Relaxed point defects in IBrO2Na6 (Fm-3m)

Each is one defect in a periodic cell, named by the atoms that it adds and removes. Nearby atoms may have rearranged, and its site needn't be the most stable one. Unless it was free, the lattice is the bulk crystal's, which may come from another functional.

I in place of one Na atom (Br6I7Na35O12, charge -2), loosely relaxed in r2SCAN+rVV10:
60
Lattice="9.1579 -4.5789 4.5789 9.1579 4.5789 -4.5789 4.5789 9.1579 4.5789" pbc="T T T"
Na 11.595 4.733 -2.371
O 6.892 2.377 -2.257
O 11.455 2.366 -2.297
Na 4.576 2.342 -2.163
Na 13.73 2.279 -2.213
Na 9.177 2.63 -2.216
I 9.18 6.353 -1.765
Na 11.604 6.951 -0.154
Na 6.953 2.294 0.033
Na 11.382 2.29 0.021
I 13.703 4.596 -0.024
Na 11.482 11.467 0.023
Na 16.133 2.313 0.053
Na 16.033 6.846 0.051
Br 13.829 9.223 0.078
Br 9.165 3.995 0.578
Na 9.172 6.793 1.944
O 2.836 2.43 2.147
Na 15.91 0.157 2.227
Na 4.866 2.327 2.24
O 15.492 2.417 2.158
O 6.891 6.84 2.206
O 11.453 6.874 2.215
O 11.411 -2.293 2.329
Na 6.87 -0.046 2.328
Na 11.413 -0.044 2.338
Na 13.453 2.31 2.263
Na 6.954 4.55 2.285
Na 16.136 4.521 2.255
Na 20.449 4.512 2.254
Na 11.386 4.554 2.277
Na 4.578 6.75 2.261
Na 13.73 6.8 2.305
O 16.012 6.869 2.309
Na 6.917 9.139 2.27
Na 11.476 9.198 2.27
Na 15.961 9.207 2.265
O 6.972 2.212 2.371
O 11.34 2.208 2.368
Na 18.292 6.911 2.354
Na 9.155 2.099 2.481
Na 15.908 2.363 4.424
Br 9.133 0.064 4.513
Na 6.914 6.894 4.54
Na 11.367 6.89 4.535
Br 9.253 9.091 4.518
Br 18.206 9.146 4.51
Na 11.286 -2.261 4.648
I 13.769 0.017 4.562
Na 11.406 2.241 4.619
I 9.144 4.598 4.633
Br 13.627 4.648 4.595
Na 16.019 6.898 4.601
I 13.723 9.101 4.558
I 18.328 4.909 4.762
Na 11.445 4.556 6.838
Na 13.713 6.802 6.824
O 11.412 2.251 6.872
O 11.432 6.85 6.868
I 13.744 4.407 8.837

I in place of one Na atom (Br6I7Na35O12, charge +1, atomic moments summing to 0.8 μB), loosely relaxed in r2SCAN+rVV10:
60
Lattice="9.1579 -4.5789 4.5789 9.1579 4.5789 -4.5789 4.5789 9.1579 4.5789" pbc="T T T"
O 6.884 2.294 -2.262
Na 13.734 2.309 -2.271
Na 6.988 4.543 -2.297
Na 11.346 4.522 -2.297
O 11.372 6.861 -2.279
Na 16.127 2.285 -0.056
Br 13.667 9.1 -0.055
Na 6.882 2.284 0.03
Na 11.437 2.294 0.006
I 13.736 4.578 0
Na 6.99 6.871 0.036
Br 4.508 0.052 0.063
Br 13.804 0.065 0.05
Na 11.359 6.887 0.061
Br 9.139 4.321 0.26
O 11.423 -2.262 2.295
Na 6.875 0.007 2.294
Na 11.43 0.029 2.281
Na 4.553 2.273 2.289
O 6.812 2.286 2.297
Na 9.157 2.296 2.296
O 11.499 2.298 2.284
Na 13.758 2.29 2.278
O 16.098 2.298 2.284
I 18.314 2.284 2.266
Na 6.873 4.552 2.3
Na 11.444 4.579 2.3
Na 16.106 4.639 2.305
Na 20.48 4.614 2.293
O 6.888 6.839 2.285
Na 9.17 6.873 2.342
O 11.441 6.871 2.31
Na 13.735 6.861 2.279
O 16.028 6.888 2.29
Na 18.298 6.923 2.29
Na 11.447 9.16 2.34
Na 16.022 9.158 2.289
Na 13.741 11.392 2.28
O 16.014 11.43 2.291
Na 13.73 -2.217 2.362
Br 9.173 0.258 4.327
Na 11.32 -2.295 4.543
Na 11.437 2.296 4.548
Br 13.8 4.523 4.52
I 13.735 -0.005 4.574
Na 6.872 2.299 4.576
I 9.156 4.601 4.6
Na 6.869 6.83 4.579
Na 11.447 6.869 4.579
Na 16.016 6.919 4.581
Na 20.603 6.868 4.574
I 13.734 9.148 4.567
I 18.312 4.822 4.816
Na 13.736 2.201 6.779
O 11.424 2.285 6.836
Na 11.443 4.58 6.827
Na 13.727 6.856 6.814
Na 16.02 4.576 6.869
O 11.454 6.871 6.851
I 13.732 4.345 8.924

I in place of one Na atom (Br6I7Na35O12, charge -1, atomic moments summing to 0.8 μB), loosely relaxed in r2SCAN+rVV10:
60
Lattice="9.1579 -4.5789 4.5789 9.1579 4.5789 -4.5789 4.5789 9.1579 4.5789" pbc="T T T"
O 6.898 2.334 -2.264
Na 9.173 2.312 -2.301
O 11.449 2.299 -2.293
Na 13.736 2.303 -2.259
Na 6.933 4.62 -2.298
Na 11.406 4.602 -2.302
I 9.154 6.86 -2.275
O 11.837 6.857 -2.278
Na 4.575 2.367 -2.184
Na 6.931 2.303 0.009
Na 11.403 2.297 0.003
Na 16.069 2.271 0.038
I 4.576 4.574 0.005
I 13.736 4.573 0.004
Na 6.929 6.866 -0.043
Na 11.398 6.873 -0.024
Br 13.771 9.145 0.038
Na 11.445 11.44 0.004
Br 9.173 4.293 0.288
I 9.151 9.432 0.284
Na 4.58 6.781 2.216
O 6.897 6.84 2.244
O 6.865 -2.307 2.313
Na 9.14 -2.316 2.321
O 11.412 -2.275 2.347
Na 6.908 -0.013 2.305
Na 11.378 0 2.314
Na 4.776 2.29 2.293
O 6.931 2.281 2.296
Na 9.155 2.286 2.298
O 11.38 2.284 2.298
Na 13.535 2.292 2.296
O 15.631 2.292 2.289
Na 16.08 4.546 2.314
Na 20.531 4.525 2.307
Na 6.936 4.566 2.273
Na 11.395 4.578 2.292
Na 13.736 6.838 2.279
O 16.024 6.847 2.307
Na 18.301 6.839 2.324
Na 9.168 6.886 2.264
O 11.447 6.873 2.279
Na 6.863 9.151 2.291
Na 11.459 9.18 2.319
Na 16.02 9.152 2.29
Br 9.137 0.274 4.307
I 4.578 8.879 4.301
Na 11.364 -2.311 4.632
Na 6.909 2.279 4.59
Na 11.379 2.256 4.582
I 9.158 4.598 4.614
Br 13.697 4.603 4.581
Na 6.872 6.837 4.554
Na 11.441 6.862 4.583
Na 16.016 6.895 4.615
Br 9.194 9.12 4.595
I 13.736 9.123 4.563
Br 18.277 9.161 4.557
O 11.416 2.232 6.854
Na 11.437 4.544 6.852

Na in place of one O atom (Br6I6Na37O11, charge +1), relaxed in r2SCAN+rVV10:
60
Lattice="9.1579 -4.5789 4.5789 9.1579 4.5789 -4.5789 4.5789 9.1579 4.5789" pbc="T T T"
O 6.889 2.342 -2.338
O 11.464 2.453 -2.298
Na 10.405 4.487 -1.987
I 9.155 0.05 -0.015
Br 13.69 0.005 0.047
Na 6.865 2.318 -0.016
Na 15.985 2.319 0.007
Na 6.88 6.855 -0.011
Na 16.067 6.852 0.029
Br 13.742 9.206 -0.004
Na 11.422 2.317 0.056
I 13.788 4.577 0.123
Na 11.439 6.867 0.103
Br 8.974 4.566 0.285
Na 3.639 -0.312 1.932
Na 18.158 2.583 2.129
Na 13.679 11.232 2.142
Na 11.439 9.186 2.223
O 6.807 -2.245 2.29
Na 6.95 0.032 2.34
Na 11.431 0.031 2.286
Na 15.983 0.038 2.274
O 6.868 2.298 2.316
Na 9.147 2.322 2.309
O 11.428 2.321 2.306
Na 13.708 2.32 2.341
O 15.983 2.328 2.287
Na 6.862 4.619 2.31
O 6.839 6.91 2.266
Na 9.136 6.909 2.277
O 11.441 6.893 2.309
O 16.004 6.917 2.298
Na 18.291 6.931 2.285
Na 15.968 9.18 2.262
Na 4.687 2.511 2.401
Na 11.429 4.609 2.361
Na 15.933 4.635 2.378
Na 13.717 6.88 2.351
Na 18.362 11.039 2.507
Br 9.306 9.243 4.144
Na 11.488 -2.34 4.444
I 18.314 4.622 4.532
Na 6.817 6.9 4.513
Na 20.552 6.966 4.537
Br 9.142 0.04 4.554
I 13.721 0.03 4.567
Na 11.404 2.314 4.564
I 9.114 4.628 4.6
Br 13.715 4.627 4.582
Na 16.02 6.938 4.564
Na 11.376 6.974 4.576
O 11.425 2.368 6.839
Na 13.728 2.359 6.79
Na 11.532 4.617 6.751
Na 16.007 4.613 6.76
Na 13.715 6.903 6.827
O 16.006 6.905 6.811
Na 18.319 6.923 6.798
Na 11.437 0.166 6.854
I 13.652 4.602 9.062

Na in place of one O atom (Br6I6Na37O11, charge +3), loosely relaxed in r2SCAN+rVV10:
60
Lattice="9.1579 -4.5789 4.5789 9.1579 4.5789 -4.5789 4.5789 9.1579 4.5789" pbc="T T T"
I 9.292 4.708 -4.448
Na 11.138 6.565 -2.568
O 6.856 2.3 -2.292
Na 11.52 4.014 -2.251
Br 9.563 4.976 -0.389
Br 13.553 8.963 -0.188
I 13.618 4.691 -0.109
I 9.275 9.075 -0.082
Na 11.455 2.103 -0.018
Na 6.921 2.298 -0.027
Na 15.861 2.259 0.01
I 4.509 4.499 0.108
Br 4.217 0.403 0.402
Na 11.525 6.955 0.419
Na 11.493 -0.007 2.088
Na 6.892 0 2.244
O 16.025 6.741 2.189
Na 16.005 8.957 2.244
O 15.98 11.117 2.246
Na 13.696 11.294 2.232
Na 15.861 -0.014 2.281
O 7.071 2.304 2.263
Na 9.24 2.26 2.27
O 11.409 2.272 2.269
Na 13.569 2.274 2.266
O 15.706 2.266 2.304
Na 15.768 4.545 2.295
Na 6.974 4.608 2.283
O 6.868 6.876 2.276
Na 9.134 6.877 2.345
Na 18.332 6.917 2.301
Na 18.314 11.216 2.333
O 6.858 -2.233 2.357
Na 4.974 2.393 2.369
Na 17.759 2.376 2.396
Na 11.431 4.578 2.367
Na 13.722 6.828 2.414
Na 11.412 9.189 2.413
O 11.402 6.907 2.513
Na 11.571 -2.208 4.035
Na 16.022 6.815 4.403
Na 6.824 6.705 4.543
Na 6.984 2.239 4.556
Na 15.769 2.322 4.601
Na 11.478 2.387 4.584
I 9.167 4.554 4.565
Br 13.701 4.575 4.584
Na 20.615 7.048 4.596
I 13.703 9.134 4.565
Br 18.317 9.135 4.556
Na 11.462 6.817 4.695
Br 9.608 -0.414 5.013
O 16.058 6.843 6.558
Na 18.343 6.896 6.617
Na 16.025 4.57 6.707
Na 13.735 6.832 6.743
O 11.488 2.506 6.903
Na 13.759 2.47 6.879
Na 11.469 4.687 6.882
Na 11.571 0.41 6.965

Na in place of one O atom (Br6I6Na37O11, charge +2, atomic moments summing to 0.2 μB), loosely relaxed in r2SCAN+rVV10:
60
Lattice="9.1579 -4.5789 4.5789 9.1579 4.5789 -4.5789 4.5789 9.1579 4.5789" pbc="T T T"
O 11.452 2.343 -2.309
O 6.905 2.367 -2.344
Na 10.442 4.29 -1.879
Br 13.658 9.134 -0.09
I 9.149 0.063 -0.027
Na 6.918 2.356 -0.038
Na 15.98 2.36 0.011
I 13.677 4.646 0.015
Br 13.685 -0.019 0.078
Na 11.5 2.188 0.054
Na 11.411 6.898 0.181
Br 8.972 4.771 0.274
Na 3.674 -0.542 1.845
Na 13.659 11.127 2.079
Na 18.092 2.482 2.212
O 6.794 -2.225 2.306
Na 6.981 0.047 2.324
Na 11.419 0.036 2.277
Na 15.954 0.055 2.295
O 6.928 2.316 2.292
O 11.427 2.332 2.291
Na 13.68 2.333 2.345
O 15.924 2.34 2.291
Na 9.176 2.357 2.278
Na 4.764 2.455 2.342
Na 6.886 4.635 2.291
Na 15.907 4.636 2.347
O 6.82 6.93 2.29
O 15.998 6.895 2.263
Na 18.292 6.941 2.283
Na 9.113 6.954 2.338
Na 15.974 9.134 2.256
Na 11.405 9.209 2.268
Na 11.415 4.624 2.369
O 11.42 6.921 2.357
Na 13.705 6.884 2.363
Na 18.379 10.923 2.526
Br 9.3 9.438 4.175
Na 11.478 -2.279 4.374
I 18.358 4.593 4.501
Na 6.754 6.782 4.508
Na 16.014 6.904 4.534
Na 20.549 7.024 4.542
I 9.171 -4.491 4.581
Br 9.234 -0.05 4.644
I 13.682 -0.002 4.622
Na 6.932 2.28 4.584
Na 15.959 2.342 4.591
Na 11.423 2.374 4.561
I 9.127 4.624 4.599
Br 13.715 4.631 4.578
Na 11.388 6.967 4.601
Na 11.43 0.248 6.846
Na 13.717 2.386 6.809
Na 11.589 4.65 6.759
Na 16.025 4.627 6.766
Na 13.717 6.924 6.804
O 16.01 6.911 6.771
Na 18.326 6.956 6.751
O 11.433 2.427 6.851

Na in place of one Br atom (Br5I6Na37O12, charge +2), relaxed in r2SCAN+rVV10:
60
Lattice="9.1579 -4.5789 4.5789 9.1579 4.5789 -4.5789 4.5789 9.1579 4.5789" pbc="T T T"
Na 6.921 4.596 -2.256
Na 11.512 4.577 -2.329
Na 9.198 2.379 -2.197
O 11.516 6.986 -2.17
I 0.046 0.009 0.021
Br 4.551 0.015 0.049
I 9.165 0.003 -0.004
Br 13.724 0.023 -0.007
Na 2.336 2.248 -0.01
Na 6.916 2.319 0.004
Na 11.473 2.287 0.012
Na 16.041 2.293 -0.001
Br 9.125 4.522 -0.017
I 4.617 4.561 -0.006
I 13.752 4.585 -0.008
Na 11.218 6.466 0.005
Na 12.219 9.132 -0.034
Na 4.617 2.19 2.193
Na 6.996 4.575 2.199
O 11.498 6.977 2.183
O 11.512 11.344 2.188
Na 4.613 -2.294 2.305
Na 9.182 -2.269 2.303
O 11.468 -2.291 2.295
Na 13.736 -2.269 2.275
Na 6.891 -0.011 2.294
Na 11.462 0.004 2.287
O 6.875 2.312 2.305
Na 9.196 2.272 2.305
O 11.478 2.296 2.299
Na 13.765 2.274 2.26
O 16.051 2.288 2.292
Na 18.318 2.311 2.275
Na 11.507 4.567 2.339
Na 16.023 4.572 2.282
O 6.88 6.846 2.311
Na 9.164 6.864 2.29
O 16.029 6.893 2.266
Na 18.324 6.863 2.289
O 16.034 11.433 2.265
Na 13.768 6.784 2.39
Na 16.168 9.166 2.397
Na 11.218 9.162 2.676
Br 9.138 0.006 4.541
Na 6.994 2.187 4.573
Na 11.508 2.333 4.57
Na 16.03 2.304 4.571
I 9.204 4.578 4.578
Br 13.718 4.571 4.585
I 18.29 4.587 4.582
Na 11.509 6.832 4.596
Na 16.023 6.872 4.586
Na 7.01 6.955 4.58
Na 20.412 7.255 4.586
Na 11.233 0.006 6.471
Na 13.781 2.379 6.772
Na 11.507 4.592 6.842
Na 16.026 4.586 6.855
O 11.474 6.861 6.866
O 11.523 2.178 6.983

Na in place of one I atom (Br6I5Na37O12, charge +2), relaxed in r2SCAN+rVV10:
60
Lattice="9.1579 -4.5789 4.5789 9.1579 4.5789 -4.5789 4.5789 9.1579 4.5789" pbc="T T T"
Na 11.535 4.55 -2.26
O 11.456 6.821 -2.322
Na 13.745 2.183 -2.177
Na 9.216 6.867 -2.246
Na 6.986 4.511 -1.95
Na 15.921 0.895 -0.016
Na 6.889 2.238 0.011
Na 2.412 2.311 0.007
Na 11.383 2.276 -0.001
Na 16.347 3.255 0.001
I 4.631 4.582 -0.006
Br 9.151 4.602 -0.016
I 13.715 4.591 -0.002
Na 6.872 6.843 0.029
Na 11.45 6.848 0.001
I 9.148 9.112 -0.023
Br 13.731 9.164 -0.015
Na 11.443 11.267 0
O 16.114 2.136 1.965
Na 6.773 0.017 2.129
Na 13.744 2.191 2.142
O 11.496 11.472 2.249
Na 11.447 -0.024 2.291
Na 4.6 2.318 2.331
O 6.889 2.257 2.297
Na 9.186 2.251 2.312
O 11.478 2.273 2.269
Na 6.917 4.546 2.298
Na 2.33 4.571 2.274
Na 11.472 4.554 2.279
Na 4.636 6.76 2.296
Na 9.189 6.83 2.287
O 11.461 6.848 2.294
O 16.03 6.821 2.285
O 6.883 6.863 2.319
Na 13.739 6.882 2.253
Na 18.341 6.884 2.301
Na 6.964 9.118 2.276
Na 11.446 9.132 2.29
Na 16.016 9.114 2.283
Na 13.763 11.329 2.297
O 16.015 11.441 2.267
Na 15.941 4.59 2.448
O 6.964 -2.44 2.603
Na 11.519 2.251 4.546
Br 9.444 0.142 4.614
Na 6.882 2.314 4.586
Br 13.813 4.514 4.568
I 9.19 4.575 4.585
Na 6.964 6.796 4.586
Na 16.005 6.845 4.588
Na 11.451 6.865 4.554
Br 18.006 8.999 4.583
Br 9.224 9.09 4.604
I 13.705 9.105 4.599
Na 11.585 4.518 6.501
Na 18.336 6.882 6.839
O 11.536 2.34 6.923
O 16.032 6.792 6.918
Na 13.802 6.873 6.853

Na in place of one I atom (Br6I5Na37O12, charge +1, atomic moments summing to 0.2 μB), relaxed in r2SCAN+rVV10:
60
Lattice="9.1579 -4.5789 4.5789 9.1579 4.5789 -4.5789 4.5789 9.1579 4.5789" pbc="T T T"
Na 11.446 4.555 -2.339
Na 9.223 6.818 -2.314
O 11.471 6.846 -2.302
Na 13.754 2.183 -2.157
Na 6.982 4.503 -1.997
Na 16.277 0.824 -0.009
Na 2.335 2.235 0.002
Na 6.891 2.237 0.009
Na 11.381 2.292 -0.01
Na 16.246 3.23 -0.002
I 4.624 4.578 0.001
Br 9.139 4.588 0.022
I 13.668 4.631 -0.014
Na 6.867 6.846 -0.001
Na 11.446 6.853 0.008
Na 16.025 6.876 0.005
I 9.154 9.107 -0.01
Br 13.74 9.123 0.004
Na 11.48 11.332 -0.003
O 16.095 2.192 2.022
Na 6.787 -0.003 2.122
Na 13.759 2.186 2.126
Na 13.761 11.416 2.204
Na 11.472 -0.026 2.282
O 6.884 2.248 2.296
Na 9.181 2.249 2.307
Na 4.589 2.297 2.309
O 11.478 2.267 2.265
Na 6.889 4.55 2.293
Na 2.323 4.565 2.279
Na 11.466 4.553 2.292
Na 9.172 6.846 2.295
O 11.456 6.847 2.315
O 16.032 6.823 2.29
O 6.883 6.85 2.29
Na 13.737 6.864 2.281
Na 18.337 6.856 2.297
Na 6.879 9.127 2.327
Na 11.455 9.131 2.3
Na 16.021 9.123 2.289
Na 9.183 11.446 2.275
O 11.478 11.437 2.281
O 16.035 11.425 2.284
Na 4.612 6.855 2.373
O 6.946 -2.39 2.55
Na 15.954 4.578 2.467
Na 11.523 2.229 4.546
Br 13.787 4.532 4.545
Br 9.375 0.133 4.584
I 9.185 4.568 4.589
Na 6.897 6.865 4.582
Na 11.46 6.86 4.595
Na 16.048 6.862 4.592
Br 18.172 9.044 4.572
Br 9.237 9.093 4.607
I 13.724 9.106 4.594
Na 11.577 4.504 6.56
O 11.492 2.294 6.878
Na 13.81 6.818 6.906
O 16.058 6.827 6.888

Na in place of one I atom (Br6I5Na37O12, charge -1, atomic moments summing to 0.3 μB), relaxed in r2SCAN+rVV10:
60
Lattice="9.1579 -4.5789 4.5789 9.1579 4.5789 -4.5789 4.5789 9.1579 4.5789" pbc="T T T"
Na 6.898 4.555 -2.289
Na 11.426 4.558 -2.293
O 11.454 6.867 -2.297
Na 6.867 2.286 0.009
Na 11.449 2.287 0.007
Na 16.06 2.293 -0.028
I 13.739 4.572 -0.011
Na 11.445 6.859 -0.007
Br 13.731 9.01 -0.046
I 9.163 9.15 -0.013
Na 11.477 11.439 0.017
Br 9.149 4.617 0.124
Na 6.869 0.012 2.284
Na 11.457 0.012 2.281
Na 4.579 2.286 2.288
O 6.868 2.292 2.286
Na 9.159 2.294 2.295
O 11.451 2.291 2.286
Na 13.741 2.288 2.28
O 16.022 2.286 2.283
Na 18.317 2.27 2.267
Na 6.869 4.579 2.287
Na 11.449 4.577 2.278
Na 16.031 4.576 2.271
Na 4.578 6.878 2.307
O 6.874 6.869 2.282
Na 9.157 6.864 2.289
O 11.446 6.864 2.28
Na 13.736 6.857 2.281
O 16.027 6.863 2.282
Na 18.316 6.868 2.286
Na 11.445 9.143 2.289
Na 16.027 9.145 2.291
O 11.411 11.408 2.323
Na 13.734 11.445 2.272
O 16.059 11.412 2.32
Br 13.747 4.534 4.44
Na 11.419 -2.281 4.548
I 13.737 -0.001 4.576
Br 9.168 0.144 4.612
Na 6.87 2.288 4.574
Na 11.449 2.293 4.573
Na 16.026 2.288 4.573
I 9.159 4.58 4.578
Na 6.838 6.863 4.594
Na 11.447 6.871 4.561
Na 16.034 6.87 4.559
Br 9.203 9.151 4.578
I 13.737 9.158 4.576
Br 18.275 9.165 4.568
O 11.42 6.902 6.826
O 16.069 6.905 6.822
Na 11.45 -0.001 6.856
O 11.442 2.288 6.862
Na 11.476 4.598 6.857
Na 16.003 4.601 6.852
Na 9.161 6.866 6.859
Na 13.747 6.868 6.867
Na 18.319 6.866 6.859
Na 13.741 4.576 9.146

One Br vacancy (Br12I13Na78O26, charge +1), relaxed in r2SCAN+rVV10:
129
Lattice="13.7368 0 -4.5789 4.5789 -13.7368 0 0 4.5789 -13.7368" pbc="T T T"
Na 16.032 -9.159 -16.014
O 11.447 -6.867 -16.023
Na 13.737 -6.869 -16.019
O 16.025 -6.868 -16.024
Na 11.452 -4.581 -16.023
Na 16.029 -4.58 -16.034
O 11.448 -2.292 -16.026
Na 13.742 -2.291 -16.022
Na 11.448 -0.003 -16.026
Na 9.158 2.297 -16.029
O 11.447 2.287 -16.025
Na 13.737 2.277 -16.032
Br 9.152 -9.151 -13.733
I 13.733 -9.155 -13.738
Na 6.861 -6.88 -13.747
Na 11.461 -6.879 -13.743
Na 16.025 -6.87 -13.733
Br 4.583 -4.583 -13.73
I 9.158 -4.578 -13.731
Br 13.735 -4.581 -13.731
Na 6.857 -2.28 -13.745
Na 11.458 -2.277 -13.745
I 4.579 -0.002 -13.734
Br 9.16 -0.005 -13.736
I 13.735 0 -13.733
Na 2.301 2.294 -13.737
Na 6.869 2.286 -13.741
Na 11.448 2.283 -13.737
Na 9.157 -6.965 -11.552
Na 6.857 -9.17 -11.455
Na 11.457 -9.167 -11.459
Na 4.569 -6.875 -11.459
Na 13.746 -6.879 -11.459
Na 6.764 -4.581 -11.542
Na 11.546 -4.576 -11.542
Na 4.572 -2.277 -11.457
Na 13.745 -2.279 -11.457
Na 9.155 -2.194 -11.547
Na 6.857 0.008 -11.458
Na 11.458 0.007 -11.46
Na 9.16 2.286 -11.452
Na 16.022 -9.163 -11.446
O 6.884 -6.854 -11.432
O 16.027 -6.869 -11.445
O 11.43 -6.849 -11.43
O 2.292 -2.29 -11.446
O 6.886 -2.308 -11.427
O 11.428 -2.306 -11.429
Na 2.296 0 -11.447
O 2.292 2.288 -11.447
Na 4.582 2.287 -11.448
O 6.871 2.289 -11.448
O 11.446 2.287 -11.447
Na 16.034 -11.45 -9.157
Br 4.587 -9.156 -9.162
I 9.158 -9.154 -9.158
Br 13.732 -9.157 -9.155
Na 6.773 -6.974 -9.159
Na 11.542 -6.969 -9.161
Na 16.023 -6.873 -9.156
I 4.585 -4.58 -9.156
I 13.73 -4.579 -9.159
Na 2.293 -2.285 -9.159
Na 6.773 -2.188 -9.154
Na 11.542 -2.184 -9.156
Br 4.585 -0.002 -9.159
I 9.156 -0.005 -9.157
Br 13.729 -0.003 -9.152
Na 2.282 2.292 -9.158
Na 6.868 2.289 -9.158
O 6.87 -11.445 -6.868
Na 9.156 -11.445 -6.863
O 11.445 -11.448 -6.867
Na 13.733 -11.445 -6.868
O 16.023 -11.446 -6.869
Na 6.858 -9.165 -6.855
Na 11.458 -9.166 -6.857
Na 16.02 -9.158 -6.868
Na 4.57 -6.881 -6.858
O 6.887 -6.851 -6.886
O 11.43 -6.851 -6.888
Na 13.743 -6.882 -6.858
O 16.024 -6.868 -6.869
Na 2.289 -4.579 -6.868
O 2.289 -2.289 -6.87
Na 4.571 -2.279 -6.856
O 6.886 -2.309 -6.885
O 11.432 -2.304 -6.884
Na 13.747 -2.282 -6.857
Na 2.293 0.004 -6.868
Na 6.858 0.008 -6.855
Na 11.458 0.012 -6.86
Na 0 2.289 -6.868
Na 9.16 -6.963 -6.768
Na 6.769 -4.582 -6.773
Na 11.552 -4.577 -6.772
Na 9.159 -2.194 -6.764
Na 16.014 -11.452 -4.578
Na 6.869 -11.441 -4.578
Na 11.446 -11.443 -4.574
I 4.582 -9.16 -4.582
Br 9.156 -9.153 -4.58
I 13.737 -9.155 -4.581
Na 6.858 -6.88 -4.57
Na 11.459 -6.878 -4.57
Br 4.581 -4.576 -4.584
I 9.158 -4.579 -4.584
Br 13.733 -4.575 -4.586
Na 2.29 -2.289 -4.582
Na 6.855 -2.28 -4.572
Na 11.454 -2.277 -4.569
I 4.581 -0.004 -4.578
Br 9.162 -0.009 -4.582
Na 9.157 -11.455 -2.286
Na 4.578 -11.435 -2.284
O 6.869 -11.445 -2.29
Na 6.868 -9.155 -2.29
Na 4.574 -6.867 -2.293
O 6.868 -6.866 -2.289
Na 9.158 -6.869 -2.289
Na 2.286 -4.578 -2.282
Na 6.864 -4.577 -2.292
O 2.291 -2.29 -2.292
Na 4.579 -2.29 -2.296
O 6.869 -2.291 -2.292
Na 2.284 0.001 -2.301
Na 6.868 0 -2.289
Na 2.289 -6.868 0
I 0 0 0.001

One Na vacancy (Br13I13Na77O26, charge -1), relaxed in r2SCAN+rVV10:
129
Lattice="13.7368 0 -4.5789 4.5789 -13.7368 0 0 4.5789 -13.7368" pbc="T T T"
Na 16.14 -9.084 -15.999
O 11.39 -6.867 -16.027
Na 13.644 -6.874 -16.032
O 15.809 -6.872 -16.025
Na 16.128 -4.659 -16.044
Na 11.417 -4.572 -16.024
O 11.447 -2.278 -16.032
Na 13.745 -2.336 -16.019
Na 11.461 0.013 -16.028
Na 9.17 2.335 -16.036
O 11.457 2.309 -16.018
Na 13.74 2.304 -16.022
Br 9.204 -9.206 -13.776
Na 16.149 -6.897 -13.818
Br 4.574 -4.497 -13.815
I 13.729 -9.172 -13.729
Na 11.452 -6.87 -13.741
Na 6.736 -6.844 -13.661
I 9.16 -4.566 -13.743
Br 13.685 -4.53 -13.699
Na 6.861 -2.306 -13.738
Na 11.436 -2.279 -13.735
I 4.576 0.002 -13.732
Br 9.159 0 -13.736
I 13.738 -0.003 -13.734
Na 2.298 2.315 -13.73
Na 6.875 2.289 -13.737
Na 11.446 2.307 -13.732
Na 16.033 -9.158 -11.467
Na 9.249 -6.875 -11.459
Na 13.774 -6.851 -11.505
O 16.048 -6.872 -11.47
Na 6.759 -4.658 -11.467
Na 11.467 -4.577 -11.451
O 2.294 -2.306 -11.452
O 6.858 -2.31 -11.451
Na 4.572 2.336 -11.453
Na 11.481 -9.162 -11.438
Na 6.77 -9.085 -11.432
O 7.084 -6.87 -11.45
O 11.505 -6.869 -11.45
Na 4.575 -2.317 -11.445
Na 9.143 -2.339 -11.434
O 11.439 -2.285 -11.437
Na 13.728 -2.3 -11.45
Na 2.298 -0.002 -11.446
Na 6.854 -0.011 -11.438
Na 11.44 -0.001 -11.429
O 2.285 2.302 -11.443
O 6.868 2.28 -11.44
Na 9.157 2.281 -11.446
O 11.441 2.283 -11.433
Br 13.743 -9.162 -9.15
Na 6.764 -6.888 -9.238
Na 11.474 -6.857 -9.163
Na 16.027 -6.874 -9.174
I 4.578 -4.569 -9.151
I 13.748 -4.576 -9.154
Na 2.282 -2.323 -9.168
Na 6.876 -2.323 -9.168
Br 4.578 -0.001 -9.16
I 9.155 -0.003 -9.151
Br 13.736 0 -9.152
Na 2.289 2.304 -9.156
Na 6.867 2.284 -9.151
Na 16.023 -11.448 -9.137
Br 4.581 -9.238 -9.079
I 9.177 -9.167 -9.147
Br 9.214 -4.535 -9.114
Na 11.446 -2.295 -9.144
O 6.872 -11.455 -6.858
O 11.445 -11.454 -6.862
Na 4.577 -11.44 -6.872
Na 9.157 -11.445 -6.863
Na 6.871 -9.159 -6.887
Na 11.458 -9.157 -6.877
Na 4.589 -6.864 -6.884
O 6.868 -6.87 -6.893
O 11.45 -6.86 -6.876
Na 13.74 -6.868 -6.864
O 16.022 -6.859 -6.88
Na 9.152 -6.847 -6.93
Na 2.297 -4.582 -6.896
Na 6.871 -4.585 -6.905
Na 11.441 -4.567 -6.866
O 2.284 -2.29 -6.871
Na 4.58 -2.298 -6.897
O 6.867 -2.296 -6.878
Na 9.16 -2.285 -6.864
O 11.45 -2.281 -6.856
Na 2.291 -0.005 -6.873
Na 6.872 -0.012 -6.872
Na 13.739 -11.465 -6.81
O 16.027 -11.442 -6.842
Na 16.02 -9.157 -6.849
Na 13.738 -2.274 -6.845
Na 11.443 0.01 -6.825
Na 6.859 -11.456 -4.564
Na 11.42 -11.448 -4.575
I 4.582 -9.158 -4.581
Br 9.145 -9.153 -4.581
I 13.719 -9.144 -4.588
Na 6.886 -6.873 -4.596
Na 11.441 -6.86 -4.588
Na 16.028 -6.877 -4.579
Br 4.579 -4.577 -4.585
I 9.163 -4.576 -4.581
Br 13.74 -4.575 -4.581
Na 2.292 -2.291 -4.584
Na 6.873 -2.29 -4.588
Na 11.448 -2.257 -4.565
I 4.573 -0.008 -4.578
Br 9.1 -0.044 -4.615
I 13.735 -0.016 -4.586
Na 16.138 -11.425 -4.499
Na 4.572 -11.437 -2.271
O 6.847 -11.444 -2.267
Na 6.861 -9.155 -2.271
Na 4.579 -6.873 -2.292
O 6.874 -6.861 -2.302
Na 9.159 -6.862 -2.29
Na 2.284 -4.573 -2.285
Na 6.876 -4.576 -2.299
O 2.294 -2.29 -2.291
Na 4.584 -2.29 -2.291
O 6.875 -2.296 -2.297
Na 2.282 0.004 -2.257
Na 6.853 -0.004 -2.288
Na 9.122 -11.458 -2.236
